Relaxed point defects in KBiO3 (R-3)

Each is one defect in a periodic cell, named by the atoms that it adds and removes. Nearby atoms may have rearranged, and its site needn't be the most stable one. Unless it was free, the lattice is the bulk crystal's, which may come from another functional.

O in place of one Bi atom (Bi11K12O37, charge -2, atomic moments summing to 0.9 μB), loosely relaxed in r2SCAN+rVV10:
60
Lattice="-2.8371 -8.1901 6.0297 -8.5114 1.638 6.0297 -8.5114 -1.638 -6.0297" pbc="T T T"
O -8.508 -3.03 -4.384
O -10.018 -1.269 -4.359
O -8.791 -1.77 -3.803
Bi -8.659 -4.791 -2.799
O -9.656 -6.437 -1.89
O -12.518 -1.265 -1.72
O -6.499 -1.395 -1.583
O -9.258 -3.455 -1.49
K -5.614 -3.396 -0.378
K -11.507 -3.252 -0.38
K -8.463 -1.59 0.13
K -2.829 -1.56 0.393
K -11.33 -6.67 0.483
K -14.517 -1.53 0.617
O -9.983 -8.528 1.668
O -13.682 -6.502 1.73
O -15.986 -4.211 1.731
O -12.987 0.266 1.731
O -7.248 0.322 1.741
O -7.902 -6.641 1.825
O -13.066 -3.442 1.827
O -10.613 -1.775 1.835
O -10.322 -4.699 1.878
O -4.677 -4.708 1.866
O -7.396 -3.548 1.881
O -4.977 -1.762 1.881
Bi -2.857 -4.971 2.917
Bi -14.279 -4.814 2.885
Bi -11.266 -0.037 2.86
Bi -8.515 -4.998 2.973
Bi -5.562 -0.032 2.96
Bi -11.347 -3.309 3.13
Bi -8.513 -8.336 3.153
Bi -14.078 -8.127 3.179
Bi -5.692 -3.308 3.162
O -6.55 -8.454 4.085
O -15.002 -6.42 4.051
O -3.423 -6.602 4.177
O -12.599 -4.613 4.225
O -15.325 -3.578 4.244
O -9.564 0.223 4.157
O -8.931 -6.559 4.315
O -6.879 -4.567 4.337
O -9.66 -3.755 4.321
O -3.944 -3.705 4.285
O -11.854 -1.598 4.253
O -6.225 -1.588 4.288
O -12.558 -8.246 4.412
K -5.644 -6.521 5.513
K -11.193 -6.448 5.522
K -8.601 -1.729 5.511
K -16.989 -6.582 5.593
K -14.204 -5.067 6.452
K -8.34 -4.924 6.647
O -12.879 -6.943 7.714
O -7.092 -7.021 7.782
O -10.718 -4.975 7.774
O -10.297 -1.9 7.85
Bi -11.268 -6.607 9.057
O -9.54 -6.879 10.224

K in place of one O atom (Bi12K13O35, charge +1), relaxed in r2SCAN+rVV10:
60
Lattice="-2.8371 -8.1901 6.0297 -8.5114 1.638 6.0297 -8.5114 -1.638 -6.0297" pbc="T T T"
O -10.595 -1.453 -4.274
Bi -8.746 -1.744 -3.438
O -8.85 -3.14 -1.845
O -9.71 -6.167 -1.734
O -12.428 -1.326 -1.666
K -11.313 -3.391 -0.53
K -5.71 -3.488 -0.399
K -2.787 -1.902 0.334
K -11.269 -6.496 0.514
K -8.69 -1.667 0.499
K -14.096 -1.556 0.597
O -10.348 -8.746 1.513
O -16.546 -1.821 1.643
O -8.2 -6.539 1.721
O -13.022 -3.628 1.735
O -10.896 -1.609 1.715
O -13.586 -6.642 1.808
O -4.568 -4.663 1.789
O -15.899 -4.627 1.81
O -10.279 -4.439 1.767
O -7.342 -3.54 1.814
O -5.013 -1.695 1.877
O -7.356 0.17 1.912
Bi -8.624 -8.199 2.95
Bi -2.814 -5.008 2.94
Bi -14.15 -4.922 2.929
Bi -11.376 0.101 2.856
Bi -8.591 -4.856 2.954
Bi -14.221 -8.167 3.136
Bi -5.648 -3.357 3.111
Bi -17.007 -3.339 3.085
Bi -11.403 -3.171 3.065
Bi -5.629 -0.079 3.154
O -12.295 -8.535 4.03
O -12.154 -1.489 4.094
O -6.709 -8.422 4.155
O -6.872 -4.64 4.232
O -15.295 -3.662 4.238
O -9.661 -3.471 4.211
O -9.693 0.214 4.194
O -3.298 -6.588 4.284
O -14.666 -6.496 4.303
O -9.176 -6.391 4.251
O -12.559 -4.479 4.267
O -3.93 -3.755 4.254
O -6.066 -1.716 4.39
O -6.807 1.145 4.394
K -17.062 -6.56 5.444
K -5.532 -6.469 5.535
K -11.507 -6.431 5.531
K -8.383 -1.641 5.51
K -8.427 -8.126 6.037
K -8.523 -4.781 6.451
K -14.359 -5.027 6.591
O -15.789 -7.602 7.608
O -12.899 -6.849 7.784
O -10.155 -2.055 7.809
O -10.65 -5.052 7.884
O -7.489 -6.762 8.017
Bi -11.303 -6.644 9.16

K in place of one O atom (Bi12K13O35, charge -1), loosely relaxed in r2SCAN+rVV10:
60
Lattice="-2.8371 -8.1901 6.0297 -8.5114 1.638 6.0297 -8.5114 -1.638 -6.0297" pbc="T T T"
O -10.296 -1.302 -4.178
Bi -8.47 -1.676 -3.152
O -9.757 -6.357 -1.814
O -9.151 -3.377 -1.727
O -12.458 -1.288 -1.676
K -11.497 -3.391 -0.479
K -5.703 -3.544 -0.364
K -2.549 -1.702 0.403
K -11.215 -6.553 0.502
K -8.769 -1.68 0.456
K -14.244 -1.441 0.613
O -10.122 -8.698 1.385
O -8.145 -6.417 1.686
O -16.688 -1.854 1.685
O -10.927 -1.621 1.749
O -13.545 -6.546 1.827
O -4.679 -4.765 1.814
O -15.993 -4.646 1.822
O -10.367 -4.446 1.814
O -13.125 -3.498 1.793
O -4.946 -1.751 1.844
O -7.271 0.149 1.817
O -7.389 -3.468 1.85
Bi -8.587 -8.152 2.819
Bi -2.87 -5.088 2.904
Bi -14.236 -4.875 2.928
Bi -11.343 0.111 2.882
Bi -8.635 -4.813 2.971
Bi -5.664 -3.367 3.109
Bi -17.14 -3.335 3.099
Bi -11.464 -3.145 3.108
Bi -5.551 -0.085 3.078
Bi -14.121 -8.148 3.161
O -9.571 0.065 4.109
O -6.51 -8.356 4.173
O -3.378 -6.691 4.207
O -14.744 -6.461 4.247
O -9.211 -6.343 4.242
O -15.372 -3.643 4.232
O -9.705 -3.437 4.239
O -12.157 -1.441 4.155
O -12.427 -8.438 4.292
O -6.918 -4.589 4.267
O -12.627 -4.437 4.292
O -3.968 -3.829 4.254
O -6.76 1.145 4.298
O -6.035 -1.697 4.352
K -17.032 -6.599 5.394
K -11.485 -6.356 5.522
K -5.494 -6.379 5.602
K -8.322 -1.708 5.557
K -8.369 -8.193 5.917
K -8.519 -4.844 6.473
K -14.362 -5.12 6.551
O -15.68 -7.561 7.557
O -12.853 -6.923 7.734
O -10.663 -5.108 7.831
O -10.275 -2.13 7.765
O -7.347 -6.84 7.913
Bi -11.267 -6.714 9.096

K in place of one O atom (Bi12K13O35, charge +2, atomic moments summing to 0.8 μB), loosely relaxed in r2SCAN+rVV10:
60
Lattice="-2.8371 -8.1901 6.0297 -8.5114 1.638 6.0297 -8.5114 -1.638 -6.0297" pbc="T T T"
O -10.542 -1.425 -4.294
Bi -8.758 -1.776 -3.35
O -8.865 -3.188 -1.791
O -9.717 -6.194 -1.722
O -12.439 -1.318 -1.675
K -11.346 -3.402 -0.532
K -5.724 -3.493 -0.389
K -2.798 -1.9 0.369
K -11.253 -6.547 0.536
K -8.725 -1.651 0.49
K -14.109 -1.572 0.605
O -8.085 -6.393 1.607
O -13.028 -3.641 1.728
O -16.544 -1.806 1.682
O -10.914 -1.638 1.717
O -10.217 -8.742 1.757
O -13.59 -6.654 1.79
O -15.918 -4.637 1.801
O -4.569 -4.64 1.797
O -10.286 -4.439 1.75
O -7.334 -3.435 1.824
O -5.002 -1.68 1.89
O -7.382 0.171 1.926
Bi -8.458 -8.03 2.821
Bi -14.163 -4.939 2.906
Bi -8.577 -4.765 2.901
Bi -11.353 0.058 2.863
Bi -2.823 -5.011 2.956
Bi -14.234 -8.174 3.116
Bi -17.01 -3.364 3.104
Bi -5.634 -3.338 3.124
Bi -11.427 -3.197 3.07
Bi -5.643 -0.079 3.156
O -12.327 -8.556 4.07
O -6.779 -8.447 4.144
O -9.194 -6.441 4.128
O -12.154 -1.496 4.101
O -6.894 -4.658 4.197
O -15.282 -3.672 4.227
O -9.676 -3.496 4.22
O -9.728 0.241 4.228
O -3.299 -6.595 4.305
O -14.659 -6.505 4.286
O -12.563 -4.508 4.255
O -3.95 -3.786 4.288
O -6.076 -1.715 4.403
O -6.825 1.135 4.409
K -17.03 -6.575 5.389
K -11.504 -6.452 5.526
K -5.547 -6.466 5.532
K -8.401 -1.63 5.527
K -8.512 -8.159 6.017
K -8.542 -4.791 6.443
K -14.243 -5.002 6.515
O -15.752 -7.599 7.574
O -12.919 -6.859 7.803
O -10.161 -2.049 7.834
O -10.68 -5.053 7.883
O -7.497 -6.787 7.988
Bi -11.31 -6.639 9.174

K in place of one Bi atom (Bi11K13O36, charge -4), relaxed in r2SCAN+rVV10:
60
Lattice="-2.8371 -8.1901 6.0297 -8.5114 1.638 6.0297 -8.5114 -1.638 -6.0297" pbc="T T T"
O -10.833 -1.396 -4.279
K -8.514 -1.617 -3.23
O -12.784 -1.278 -1.701
O -8.858 -3.67 -1.467
O -6.72 -0.908 -1.427
O -10.033 -0.54 -1.409
K -5.852 -3.169 -0.581
K -11.188 -3.055 -0.613
K -8.522 -1.696 0.339
K -11.334 -6.417 0.355
K -2.882 -1.788 0.434
K -14.146 -1.747 0.495
O -9.93 -7.974 1.73
O -10.098 -4.553 1.724
O -4.552 -4.421 1.73
O -12.907 -3.717 1.698
O -16.301 -2.063 1.679
O -13.453 -6.713 1.85
O -7.274 -3.465 1.778
O -10.772 -1.701 1.769
O -5.12 -1.525 1.778
O -7.586 0.317 1.827
O -15.887 -4.838 1.855
O -13.2 0.232 1.875
O -7.492 -6.517 1.998
Bi -14.096 -5.042 2.899
Bi -8.363 -4.86 2.911
Bi -2.828 -4.906 2.883
Bi -11.443 -0.058 2.925
Bi -5.806 0.135 2.936
Bi -11.283 -3.341 3.031
Bi -16.901 -3.347 3.111
Bi -5.61 -3.135 3.073
Bi -14.226 -8.292 3.195
Bi -8.532 -8.102 3.179
O -18.135 -4.884 4.102
O -9.511 -3.493 4.139
O -6.688 -8.521 4.234
O -3.649 -6.447 4.16
O -12.315 -4.777 4.152
O -15.037 -3.684 4.18
O -3.815 -3.458 4.155
O -12.006 -1.709 4.193
O -6.341 -1.523 4.199
O -9.743 0.213 4.214
O -14.724 -6.512 4.271
O -8.943 -6.301 4.309
O -6.739 -4.431 4.274
K -11.285 -6.87 5.417
K -16.915 -6.631 5.628
K -8.495 -1.641 5.583
K -5.907 -6.499 5.687
K -13.953 -4.859 6.41
K -8.754 -4.782 6.473
O -11.009 -5.004 7.727
O -13.138 -6.899 7.798
O -10.13 -2.059 7.754
O -7.624 -6.523 8.019
Bi -11.524 -6.538 9.123
O -9.824 -6.825 10.309

K in place of one Bi atom (Bi11K13O36, charge -3, atomic moments summing to 0.8 μB), loosely relaxed in r2SCAN+rVV10:
60
Lattice="-2.8371 -8.1901 6.0297 -8.5114 1.638 6.0297 -8.5114 -1.638 -6.0297" pbc="T T T"
K -8.523 -1.715 -3.321
O -9.655 -6.537 -1.87
O -12.718 -1.294 -1.751
O -8.836 -3.626 -1.479
O -6.798 -0.894 -1.46
O -9.955 -0.526 -1.526
K -5.896 -3.168 -0.619
K -11.183 -3.091 -0.6
K -11.351 -6.426 0.366
K -2.944 -1.833 0.424
K -8.536 -1.681 0.377
K -14.056 -1.725 0.461
O -9.971 -8.019 1.729
O -10.11 -4.539 1.724
O -4.525 -4.385 1.711
O -12.926 -3.714 1.725
O -2.298 0.233 1.674
O -13.497 -6.692 1.802
O -7.266 -3.472 1.762
O -16.132 -2.159 1.772
O -10.809 -1.682 1.756
O -5.152 -1.512 1.766
O -7.594 0.328 1.844
O -15.9 -4.833 1.906
O -13.202 0.263 1.872
O -7.536 -6.519 1.974
Bi -14.077 -5.047 2.93
Bi -2.836 -4.897 2.892
Bi -8.371 -4.845 2.902
Bi -11.454 -0.042 2.937
Bi -5.811 0.135 2.941
Bi -11.283 -3.323 3.036
Bi -14.238 -8.298 3.085
Bi -5.612 -3.127 3.065
Bi -8.554 -8.085 3.16
Bi -16.911 -3.415 3.211
O -9.502 -3.459 4.131
O -3.657 -6.438 4.16
O -12.31 -4.766 4.164
O -3.823 -3.458 4.158
O -12.022 -1.701 4.189
O -6.322 -1.516 4.214
O -9.767 0.245 4.24
O -6.756 -8.544 4.257
O -14.655 -6.579 4.275
O -8.956 -6.292 4.296
O -6.744 -4.426 4.257
O -15.076 -3.778 4.274
K -11.272 -6.843 5.439
K -16.878 -6.619 5.637
K -5.911 -6.505 5.63
K -8.489 -1.598 5.601
K -13.935 -4.852 6.454
K -8.736 -4.764 6.453
O -10.982 -4.986 7.747
O -13.133 -6.896 7.812
O -10.094 -2.008 7.824
O -7.639 -6.528 7.994
Bi -11.52 -6.528 9.142
O -9.81 -6.832 10.33

Bi in place of one O atom (Bi13K12O35, charge +1), loosely relaxed in r2SCAN+rVV10:
60
Lattice="-2.8371 -8.1901 6.0297 -8.5114 1.638 6.0297 -8.5114 -1.638 -6.0297" pbc="T T T"
O -10.197 -1.174 -4.243
Bi -8.441 -1.735 -3.163
O -12.426 -1.246 -1.979
O -9.818 -6.309 -1.822
O -9.295 -3.328 -1.83
K -11.571 -3.331 -0.473
K -5.676 -3.635 -0.352
K -8.746 -1.738 0.403
K -11.224 -6.587 0.469
K -2.467 -1.655 0.493
K -14.327 -1.456 0.492
O -10.064 -8.814 1.214
O -16.753 -1.858 1.627
O -8.191 -6.417 1.732
O -5.051 -1.787 1.685
O -7.29 0.214 1.652
O -13.592 -6.466 1.784
O -15.998 -4.576 1.798
O -13.128 -3.427 1.836
O -4.76 -4.817 1.85
O -7.476 -3.51 1.903
O -10.797 -1.671 1.879
O -10.422 -4.61 1.972
Bi -8.64 -8.266 2.622
Bi -2.924 -5.071 2.898
Bi -14.285 -4.798 2.933
Bi -5.573 -0.099 2.889
Bi -11.303 0.057 2.989
Bi -13.957 -8.067 3.134
Bi -8.639 -4.866 3.081
Bi -5.715 -3.369 3.085
Bi -17.216 -3.322 3.063
Bi -11.469 -3.187 3.171
O -3.339 -6.683 4.216
O -14.741 -6.46 4.206
O -4.016 -3.784 4.234
O -15.486 -3.643 4.249
O -6.038 -1.629 4.246
O -12.102 -1.449 4.247
O -9.528 0.12 4.164
O -12.323 -8.397 4.282
O -6.955 -4.534 4.336
O -12.729 -4.382 4.35
O -6.555 -8.407 4.448
O -9.778 -3.619 4.381
O -9.02 -6.482 4.549
K -17.027 -6.538 5.272
K -11.496 -6.291 5.547
K -8.337 -1.779 5.505
K -5.429 -6.272 5.576
Bi -8.326 -8.19 5.698
K -14.401 -5.134 6.544
K -8.526 -4.802 6.584
O -7.393 -7.167 7.352
O -15.619 -7.657 7.608
O -10.315 -2.166 7.727
O -12.942 -6.892 7.813
O -10.738 -5.074 7.794
Bi -11.266 -6.673 9.061
O -9.49 -6.969 10.137

Bi in place of one O atom (Bi13K12O35, charge +3), loosely relaxed in r2SCAN+rVV10:
60
Lattice="-2.8371 -8.1901 6.0297 -8.5114 1.638 6.0297 -8.5114 -1.638 -6.0297" pbc="T T T"
O -10.646 -1.464 -4.337
Bi -8.798 -1.761 -3.499
O -8.867 -3.12 -1.88
O -9.657 -6.16 -1.752
O -12.481 -1.242 -1.817
K -11.315 -3.301 -0.532
K -5.736 -3.433 -0.429
K -2.794 -2.021 0.427
K -11.255 -6.431 0.479
K -8.658 -1.772 0.506
K -14.1 -1.603 0.584
O -10.373 -8.757 1.454
O -16.541 -1.799 1.617
O -13.63 -6.612 1.703
O -4.507 -4.617 1.737
O -15.778 -4.473 1.745
O -12.916 -3.62 1.72
O -7.323 -3.62 1.843
O -10.802 -1.579 1.827
O -5.134 -1.619 1.751
O -7.374 0.238 1.815
O -8.217 -6.591 1.904
O -10.198 -4.495 1.853
Bi -8.773 -8.307 2.945
Bi -2.755 -4.976 2.911
Bi -14.105 -4.88 2.895
Bi -14.203 -8.129 3.016
Bi -11.394 0.069 2.998
Bi -8.535 -4.879 3.081
Bi -5.615 -3.382 3.073
Bi -16.952 -3.321 3.086
Bi -11.342 -3.199 3.094
Bi -5.698 -0.096 3.129
O -12.31 -8.505 3.931
O -14.731 -6.498 4.189
O -12.524 -4.522 4.25
O -15.252 -3.657 4.24
O -3.858 -3.655 4.174
O -12.102 -1.548 4.179
O -3.214 -6.523 4.288
O -6.799 -4.659 4.272
O -9.624 -3.515 4.293
O -6.053 -1.737 4.339
O -9.73 0.335 4.3
O -6.839 1.143 4.341
O -6.907 -8.563 4.494
O -9.04 -6.444 4.611
K -17.07 -6.582 5.455
K -5.422 -6.49 5.479
K -8.371 -1.579 5.477
K -11.627 -6.473 5.593
Bi -8.428 -8.004 6.027
K -8.537 -4.582 6.536
K -14.426 -4.951 6.584
O -7.54 -6.915 7.698
O -15.838 -7.673 7.783
O -10.7 -5.06 7.839
O -10.03 -2.137 7.757
O -13.056 -6.77 7.902
Bi -11.356 -6.584 9.149

Bi in place of one O atom (Bi13K12O35, charge +5), loosely relaxed in r2SCAN+rVV10:
60
Lattice="-2.8371 -8.1901 6.0297 -8.5114 1.638 6.0297 -8.5114 -1.638 -6.0297" pbc="T T T"
O -10.348 -1.287 -4.442
Bi -8.709 -1.784 -3.29
O -8.968 -3.177 -1.762
O -12.333 -1.268 -1.834
O -9.822 -6.195 -1.682
K -11.499 -3.483 -0.563
K -5.703 -3.635 -0.435
Bi -5.592 -0.184 0.156
K -2.593 -1.854 0.353
K -8.912 -1.459 0.362
K -11.231 -6.722 0.591
K -14.12 -1.387 0.683
O -13.692 -6.559 1.647
O -8.211 -6.272 1.691
O -10.444 -4.459 1.715
O -13.181 -3.56 1.72
O -7.337 -3.182 1.736
O -16.577 -1.797 1.708
O -11.03 -1.654 1.693
O -4.625 -4.724 1.782
O -16.063 -4.625 1.801
O -7.178 0.16 1.762
O -4.887 -1.691 1.896
O -9.916 -8.86 2.065
Bi -8.64 -4.46 2.694
Bi -14.137 -8.131 2.942
Bi -8.303 -7.887 2.926
Bi -14.301 -4.904 2.86
Bi -11.276 0.026 2.894
Bi -2.857 -5.057 2.956
Bi -17.123 -3.365 3.144
Bi -5.626 -3.389 3.073
Bi -11.585 -3.183 3.053
Bi -5.573 -0.136 3.213
O -12.283 -8.445 3.965
O -7.045 -4.686 4.016
O -14.74 -6.563 4.149
O -12.151 -1.441 4.134
O -12.711 -4.466 4.237
O -9.784 -3.517 4.173
O -9.595 0.166 4.151
O -6.814 -8.48 4.314
O -3.281 -6.686 4.26
O -4.07 -3.94 4.322
O -15.428 -3.761 4.273
O -6.759 1.15 4.309
O -6.038 -1.773 4.388
O -9.127 -6.951 4.586
K -17.034 -6.529 5.388
K -5.521 -6.306 5.411
K -11.53 -6.344 5.461
K -8.364 -1.693 5.555
K -8.549 -4.794 6.361
K -14.297 -5.098 6.492
O -7.454 -7.085 7.617
O -15.663 -7.392 7.68
O -12.863 -6.962 7.734
O -10.672 -5.063 7.825
O -10.252 -2.044 7.867
Bi -11.257 -6.649 9.08

Bi in place of one O atom (Bi13K12O35, charge +7), loosely relaxed in r2SCAN+rVV10:
60
Lattice="-2.8371 -8.1901 6.0297 -8.5114 1.638 6.0297 -8.5114 -1.638 -6.0297" pbc="T T T"
O -10.187 -1.284 -3.89
Bi -8.356 -1.884 -3.11
O -12.555 -1.277 -1.934
O -9.858 -6.255 -1.769
O -9.064 -3.244 -1.744
O -6.914 -1.141 -1.56
K -5.753 -3.526 -0.619
K -11.49 -3.413 -0.523
Bi -5.793 -0.016 0.02
K -11.375 -6.613 0.416
K -8.861 -1.696 0.46
K -2.663 -1.693 0.507
K -14.018 -1.553 0.506
O -5.199 -1.479 1.486
O -7.315 0.288 1.494
O -4.567 -4.5 1.579
O -7.378 -3.428 1.639
O -13.752 -6.591 1.651
O -11.035 -1.709 1.71
O -8.167 -6.456 1.827
O -10.423 -4.58 1.792
O -13.112 -3.622 1.782
O -10.237 -8.566 1.879
O -15.971 -4.702 1.872
O -16.253 -1.861 1.883
Bi -14.407 -8.121 2.847
Bi -2.871 -4.897 2.799
Bi -8.623 -4.642 2.781
Bi -5.713 -3.396 2.937
Bi -11.317 -0.075 2.923
Bi -8.562 -8.061 3.027
Bi -14.226 -4.917 2.959
Bi -5.796 -0.058 3.036
Bi -11.499 -3.249 3.105
Bi -17.061 -3.445 3.166
O -6.96 -4.681 4.04
O -3.524 -6.445 4.104
O -4.023 -3.629 4.083
O -6.246 -1.725 4.115
O -9.67 -3.467 4.155
O -9.736 0.401 4.237
O -14.464 -6.664 4.285
O -12.663 -4.459 4.328
O -11.975 -1.513 4.263
O -15.454 -3.911 4.393
O -7.102 -8.524 4.601
O -9.124 -6.697 4.614
K -16.965 -6.508 5.426
K -11.708 -6.517 5.434
K -5.634 -6.367 5.433
K -8.43 -1.549 5.576
K -8.655 -4.63 6.358
K -14.309 -4.965 6.605
O -7.572 -6.958 7.571
O -13.025 -7.002 7.714
O -10.852 -5 7.694
O -10.097 -2.006 7.76
O -15.878 -7.652 7.929
Bi -11.486 -6.45 9.049
O -9.75 -6.913 10.158

Bi in place of one O atom (Bi13K12O35, charge +4, atomic moments summing to 0.8 μB), loosely relaxed in r2SCAN+rVV10:
60
Lattice="-2.8371 -8.1901 6.0297 -8.5114 1.638 6.0297 -8.5114 -1.638 -6.0297" pbc="T T T"
O -10.403 -1.299 -4.449
Bi -8.719 -1.783 -3.35
O -8.984 -3.167 -1.797
O -12.339 -1.257 -1.824
O -9.82 -6.202 -1.687
K -11.493 -3.466 -0.554
K -5.708 -3.63 -0.412
Bi -5.56 -0.156 0.106
K -2.591 -1.871 0.341
K -8.904 -1.446 0.348
K -11.246 -6.702 0.577
K -14.136 -1.383 0.678
O -13.686 -6.551 1.653
O -8.16 -6.243 1.702
O -10.447 -4.47 1.731
O -13.188 -3.549 1.729
O -16.609 -1.843 1.675
O -11.001 -1.666 1.714
O -4.649 -4.739 1.81
O -16.066 -4.638 1.809
O -7.339 -3.159 1.763
O -7.166 0.153 1.756
O -10.006 -8.844 1.925
O -4.852 -1.703 1.926
Bi -8.627 -4.471 2.707
Bi -14.139 -8.126 2.949
Bi -8.362 -7.918 2.918
Bi -14.304 -4.898 2.864
Bi -11.289 0.03 2.901
Bi -2.868 -5.069 2.962
Bi -17.132 -3.364 3.133
Bi -5.624 -3.368 3.095
Bi -11.577 -3.189 3.059
Bi -5.564 -0.132 3.198
O -12.291 -8.445 3.948
O -14.765 -6.554 4.144
O -7.041 -4.621 4.067
O -12.148 -1.464 4.144
O -9.584 0.146 4.145
O -12.713 -4.479 4.238
O -9.786 -3.541 4.188
O -6.765 -8.486 4.321
O -3.297 -6.702 4.254
O -4.057 -3.933 4.332
O -15.429 -3.74 4.266
O -6.746 1.164 4.295
O -6.018 -1.746 4.411
O -9.065 -6.862 4.692
K -17.039 -6.527 5.403
K -5.537 -6.3 5.405
K -11.513 -6.346 5.454
K -8.357 -1.726 5.538
K -8.55 -4.794 6.385
K -14.292 -5.123 6.502
O -7.455 -7.073 7.624
O -15.632 -7.428 7.664
O -12.837 -6.991 7.721
O -10.674 -5.064 7.828
O -10.268 -2.067 7.862
Bi -11.253 -6.668 9.071

Bi in place of one O atom (Bi13K12O35, charge +6, atomic moments summing to 0.9 μB), loosely relaxed in r2SCAN+rVV10:
60
Lattice="-2.8371 -8.1901 6.0297 -8.5114 1.638 6.0297 -8.5114 -1.638 -6.0297" pbc="T T T"
O -10.231 -1.283 -3.907
Bi -8.385 -1.874 -3.164
O -12.554 -1.257 -1.91
O -9.825 -6.277 -1.785
O -9.076 -3.241 -1.779
O -6.989 -1.091 -1.665
K -5.794 -3.474 -0.573
K -11.485 -3.384 -0.514
K -11.349 -6.543 0.413
K -8.812 -1.773 0.515
K -2.711 -1.728 0.522
K -14.054 -1.593 0.488
O -4.566 -4.499 1.604
O -5.235 -1.514 1.557
O -7.379 0.303 1.599
O -10.26 -8.607 1.743
O -13.729 -6.582 1.66
O -8.166 -6.454 1.739
O -7.392 -3.506 1.734
O -10.375 -4.551 1.838
O -13.068 -3.599 1.786
O -16.295 -1.866 1.84
O -10.995 -1.657 1.765
O -13.087 0.478 1.814
O -15.948 -4.7 1.869
Bi -2.868 -4.928 2.804
Bi -14.426 -8.1 2.859
Bi -8.598 -8.076 2.907
Bi -8.617 -4.752 2.912
Bi -14.191 -4.889 2.95
Bi -5.707 -3.392 2.98
Bi -11.389 -0.015 2.968
Bi -11.455 -3.216 3.127
Bi -5.797 -0.072 3.053
Bi -17.057 -3.44 3.151
O -3.466 -6.479 4.12
O -6.909 -4.695 4.125
O -3.991 -3.65 4.104
O -9.662 -3.483 4.222
O -6.193 -1.725 4.193
O -9.75 0.389 4.247
O -14.455 -6.628 4.287
O -12.627 -4.464 4.321
O -12.014 -1.509 4.282
O -7.074 -8.506 4.416
O -9.144 -6.596 4.382
O -15.418 -3.847 4.36
K -16.963 -6.537 5.398
K -11.717 -6.536 5.455
K -5.57 -6.441 5.454
K -8.439 -1.551 5.559
Bi -8.639 -8.159 6.001
K -8.64 -4.651 6.396
K -14.309 -4.923 6.578
O -7.563 -6.94 7.607
O -10.859 -5.016 7.688
O -13.095 -6.932 7.764
O -10.099 -2.028 7.756
Bi -11.467 -6.499 9.04
O -9.743 -6.935 10.2

Bi in place of one K atom (Bi13K11O36, charge +4), loosely relaxed in r2SCAN+rVV10:
60
Lattice="-2.8371 -8.1901 6.0297 -8.5114 1.638 6.0297 -8.5114 -1.638 -6.0297" pbc="T T T"
O -10.241 -1.329 -3.82
Bi -8.513 -1.63 -2.695
O -9.698 -6.31 -1.722
O -12.657 -1.301 -1.717
O -8.84 -3.127 -1.16
O -6.978 -1.13 -1.24
O -9.666 -0.52 -1.236
K -5.436 -3.266 -0.604
K -11.46 -3.323 -0.545
K -11.318 -6.739 0.481
K -14.376 -1.697 0.499
Bi -8.487 -1.644 0.498
K -2.638 -1.518 0.496
O -10.235 -4.64 1.624
O -7.499 -3.229 1.615
O -10.344 -1.685 1.629
O -7.608 0.002 1.642
O -7.944 -6.675 1.748
O -4.516 -4.482 1.656
O -12.96 -3.565 1.712
O -5.011 -1.632 1.652
O -15.869 -4.545 1.819
O -13.513 -6.675 1.942
O -13.165 0.259 1.875
O -10.177 -8.56 2.151
O -16.483 -1.648 2.197
Bi -8.502 -4.933 2.757
Bi -11.311 0.02 2.813
Bi -5.652 -0.017 2.818
Bi -14.117 -4.909 2.923
Bi -2.833 -4.915 2.898
Bi -11.271 -3.365 2.961
Bi -5.575 -3.203 2.958
Bi -8.431 -8.151 3.245
Bi -16.968 -3.405 3.233
Bi -14.263 -8.16 3.295
O -6.76 -4.641 3.868
O -11.804 -1.634 3.968
O -9.531 -3.643 4.086
O -6.252 -1.591 4.114
O -9.665 0.291 4.129
O -3.467 -6.515 4.16
O -8.971 -6.419 4.246
O -12.46 -4.565 4.191
O -3.943 -3.65 4.186
O -6.675 -8.579 4.266
O -14.758 -6.439 4.328
O -15.196 -3.622 4.281
K -11.276 -6.434 5.485
K -8.537 -1.674 5.507
K -17.04 -6.69 5.608
K -5.714 -6.424 5.568
K -14.175 -4.852 6.463
K -8.466 -4.842 6.453
O -13.044 -6.841 7.677
O -10.771 -4.966 7.743
O -7.312 -6.811 7.843
O -10.104 -1.912 7.903
Bi -11.435 -6.517 9.02
O -9.639 -6.876 9.984
